Relaxed crystal structures

NaAgCdS2 (P3m1), relaxed in r2SCAN:
{"group": "P3m1", "cell": {"a": 4.231, "c": 7.027}, "sites": [["Na", "1a", 0, 0, 0], ["Ag", "1b", "1/3", "2/3", 0.3069], ["Cd", "1c", "2/3", "1/3", 0.6011], ["S", "1b", "1/3", "2/3", 0.7405], ["S", "1c", "2/3", "1/3", 0.2327]]}

NaLiCdSe2 (P3m1), relaxed in r2SCAN:
{"group": "P3m1", "cell": {"a": 4.309, "c": 7.223}, "sites": [["Na", "1a", 0, 0, 0], ["Li", "1b", "1/3", "2/3", 0.3134], ["Cd", "1c", "2/3", "1/3", 0.5905], ["Se", "1b", "1/3", "2/3", 0.7304], ["Se", "1c", "2/3", "1/3", 0.2283]]}

LaCuCdP2 (P3m1), relaxed in BEEF-vdW:
{"group": "P3m1", "cell": {"a": 4.201, "c": 7.187}, "sites": [["La", "1a", 0, 0, 0], ["Cu", "1b", "1/3", "2/3", 0.301], ["Cd", "1c", "2/3", "1/3", 0.6076], ["P", "1b", "1/3", "2/3", 0.7567], ["P", "1c", "2/3", "1/3", 0.2466]]}

YAgCdP2 (P3m1), relaxed in BEEF-vdW:
{"group": "P3m1", "cell": {"a": 4.23, "c": 6.906}, "sites": [["Y", "1a", 0, 0, 0], ["Ag", "1b", "1/3", "2/3", 0.3407], ["Cd", "1c", "2/3", "1/3", 0.6045], ["P", "1b", "1/3", "2/3", 0.7616], ["P", "1c", "2/3", "1/3", 0.2084]]}

YAgZnP2 (P3m1), relaxed in BEEF-vdW:
{"group": "P3m1", "cell": {"a": 4.124, "c": 6.728}, "sites": [["Y", "1a", 0, 0, 0], ["Ag", "1b", "1/3", "2/3", 0.3556], ["Zn", "1c", "2/3", "1/3", 0.6119], ["P", "1b", "1/3", "2/3", 0.745], ["P", "1c", "2/3", "1/3", 0.2187]]}
